Relaxed structures: Ca2Sc2CAs2

A uniaxial stress strained Ca2Sc2CAs2 along [0001]. Positive strain is tensile. Indices refer to the conventional cell of the ordered crystal (P-6m2). The atoms and the rest of the lattice relaxed, so that the only stress is the imposed one.

Ca2Sc2CAs2 (P-6m2), relaxed in RPBE (Quantum ESPRESSO):
{"group": "P-6m2", "cell": {"a": 4.042, "c": 11.905}, "sites": [["As", "2h", "1/3", "2/3", 0.3634], ["C", "1e", "2/3", "1/3", 0], ["Ca", "2i", "2/3", "1/3", 0.217], ["Sc", "1c", "1/3", "2/3", 0], ["Sc", "1f", "2/3", "1/3", 0.5]]}

Ca2Sc2CAs2 (P-6m2), relaxed in r2SCAN (VASP):
{"group": "P-6m2", "cell": {"a": 4.008, "c": 11.748}, "sites": [["As", "2h", "1/3", "2/3", 0.3624], ["C", "1e", "2/3", "1/3", 0], ["Ca", "2i", "2/3", "1/3", 0.218], ["Sc", "1c", "1/3", "2/3", 0], ["Sc", "1f", "2/3", "1/3", 0.5]]}

Ca2Sc2CAs2 (P-6m2), relaxed in PBE (CP2K):
{"group": "P-6m2", "cell": {"a": 4.01, "c": 11.811}, "sites": [["As", "2h", "1/3", "2/3", 0.3636], ["C", "1e", "2/3", "1/3", 0], ["Ca", "2i", "2/3", "1/3", 0.2172], ["Sc", "1c", "1/3", "2/3", 0], ["Sc", "1f", "2/3", "1/3", 0.5]]}

Ca2Sc2CAs2 (P-6m2), +1.2% uniaxial strain along [0001], relaxed in PBEsol (VASP):
{"group": "P-6m2", "cell": {"a": 3.947, "c": 11.812}, "sites": [["As", "2h", "1/3", "2/3", 0.3643], ["C", "1e", "2/3", "1/3", 0], ["Ca", "2i", "2/3", "1/3", 0.2162], ["Sc", "1c", "1/3", "2/3", 0], ["Sc", "1f", "2/3", "1/3", 0.5]]}

Ca2Sc2CAs2 (P-6m2), +1.2% uniaxial strain along [0001], relaxed in r2SCAN (VASP):
{"group": "P-6m2", "cell": {"a": 3.999, "c": 11.889}, "sites": [["As", "2h", "1/3", "2/3", 0.363], ["C", "1e", "2/3", "1/3", 0], ["Ca", "2i", "2/3", "1/3", 0.2185], ["Sc", "1c", "1/3", "2/3", 0], ["Sc", "1f", "2/3", "1/3", 0.5]]}

Ca2Sc2CAs2 (P-6m2), +1.2% uniaxial strain along [0001], relaxed in PBE (CP2K):
{"group": "P-6m2", "cell": {"a": 3.997, "c": 11.953}, "sites": [["As", "2h", "1/3", "2/3", 0.3643], ["C", "1e", "2/3", "1/3", 0], ["Ca", "2i", "2/3", "1/3", 0.2171], ["Sc", "1c", "1/3", "2/3", 0], ["Sc", "1f", "2/3", "1/3", 0.5]]}

Ca2Sc2CAs2 (P-6m2), +2.4% uniaxial strain along [0001], relaxed in PBEsol (VASP):
{"group": "P-6m2", "cell": {"a": 3.938, "c": 11.952}, "sites": [["As", "2h", "1/3", "2/3", 0.3649], ["C", "1e", "2/3", "1/3", 0], ["Ca", "2i", "2/3", "1/3", 0.2168], ["Sc", "1c", "1/3", "2/3", 0], ["Sc", "1f", "2/3", "1/3", 0.5]]}

Ca2Sc2CAs2 (P-6m2), +2.4% uniaxial strain along [0001], relaxed in r2SCAN (VASP):
{"group": "P-6m2", "cell": {"a": 3.989, "c": 12.03}, "sites": [["As", "2h", "1/3", "2/3", 0.3637], ["C", "1e", "2/3", "1/3", 0], ["Ca", "2i", "2/3", "1/3", 0.2189], ["Sc", "1c", "1/3", "2/3", 0], ["Sc", "1f", "2/3", "1/3", 0.5]]}

Ca2Sc2CAs2 (P-6m2), +2.4% uniaxial strain along [0001], relaxed in PBE (CP2K):
{"group": "P-6m2", "cell": {"a": 3.987, "c": 12.095}, "sites": [["As", "2h", "1/3", "2/3", 0.365], ["C", "1e", "2/3", "1/3", 0], ["Ca", "2i", "2/3", "1/3", 0.2175], ["Sc", "1c", "1/3", "2/3", 0], ["Sc", "1f", "2/3", "1/3", 0.5]]}

Ca2Sc2CAs2 (P-6m2), +3.6% uniaxial strain along [0001], relaxed in PBEsol (VASP):
{"group": "P-6m2", "cell": {"a": 3.927, "c": 12.092}, "sites": [["As", "2h", "1/3", "2/3", 0.3655], ["C", "1e", "2/3", "1/3", 0], ["Ca", "2i", "2/3", "1/3", 0.2168], ["Sc", "1c", "1/3", "2/3", 0], ["Sc", "1f", "2/3", "1/3", 0.5]]}

Ca2Sc2CAs2 (P-6m2), +3.6% uniaxial strain along [0001], relaxed in RPBE (Quantum ESPRESSO):
{"group": "P-6m2", "cell": {"a": 4.01, "c": 12.335}, "sites": [["As", "2h", "1/3", "2/3", 0.3653], ["C", "1e", "2/3", "1/3", 0], ["Ca", "2i", "2/3", "1/3", 0.2182], ["Sc", "1c", "1/3", "2/3", 0], ["Sc", "1f", "2/3", "1/3", 0.5]]}

Ca2Sc2CAs2 (P-6m2), +3.6% uniaxial strain along [0001], relaxed in r2SCAN (VASP):
{"group": "P-6m2", "cell": {"a": 3.982, "c": 12.171}, "sites": [["As", "2h", "1/3", "2/3", 0.3643], ["C", "1e", "2/3", "1/3", 0], ["Ca", "2i", "2/3", "1/3", 0.2199], ["Sc", "1c", "1/3", "2/3", 0], ["Sc", "1f", "2/3", "1/3", 0.5]]}

Ca2Sc2CAs2 (P-6m2), +3.6% uniaxial strain along [0001], relaxed in PBE (CP2K):
{"group": "P-6m2", "cell": {"a": 3.977, "c": 12.236}, "sites": [["As", "2h", "1/3", "2/3", 0.3656], ["C", "1e", "2/3", "1/3", 0], ["Ca", "2i", "2/3", "1/3", 0.2181], ["Sc", "1c", "1/3", "2/3", 0], ["Sc", "1f", "2/3", "1/3", 0.5]]}

Ca2Sc2CAs2 (P-6m2), +3.6% uniaxial strain along [0001], other dimensions held, relaxed in PBEsol (VASP):
{"group": "P-6m2", "cell": {"a": 3.962, "c": 12.092}, "sites": [["As", "2h", "1/3", "2/3", 0.3656], ["C", "1e", "2/3", "1/3", 0], ["Ca", "2i", "2/3", "1/3", 0.2176], ["Sc", "1c", "1/3", "2/3", 0], ["Sc", "1f", "2/3", "1/3", 0.5]]}

Ca2Sc2CAs2 (P-6m2), +3.6% uniaxial strain along [0001], other dimensions held, relaxed in r2SCAN (VASP):
{"group": "P-6m2", "cell": {"a": 4.008, "c": 12.171}, "sites": [["As", "2h", "1/3", "2/3", 0.3644], ["C", "1e", "2/3", "1/3", 0], ["Ca", "2i", "2/3", "1/3", 0.2199], ["Sc", "1c", "1/3", "2/3", 0], ["Sc", "1f", "2/3", "1/3", 0.5]]}

Ca2Sc2CAs2 (P-6m2), +3.6% uniaxial strain along [0001], other dimensions held, relaxed in PBE (CP2K):
{"group": "P-6m2", "cell": {"a": 4.01, "c": 12.236}, "sites": [["As", "2h", "1/3", "2/3", 0.3657], ["C", "1e", "2/3", "1/3", 0], ["Ca", "2i", "2/3", "1/3", 0.2185], ["Sc", "1c", "1/3", "2/3", 0], ["Sc", "1f", "2/3", "1/3", 0.5]]}
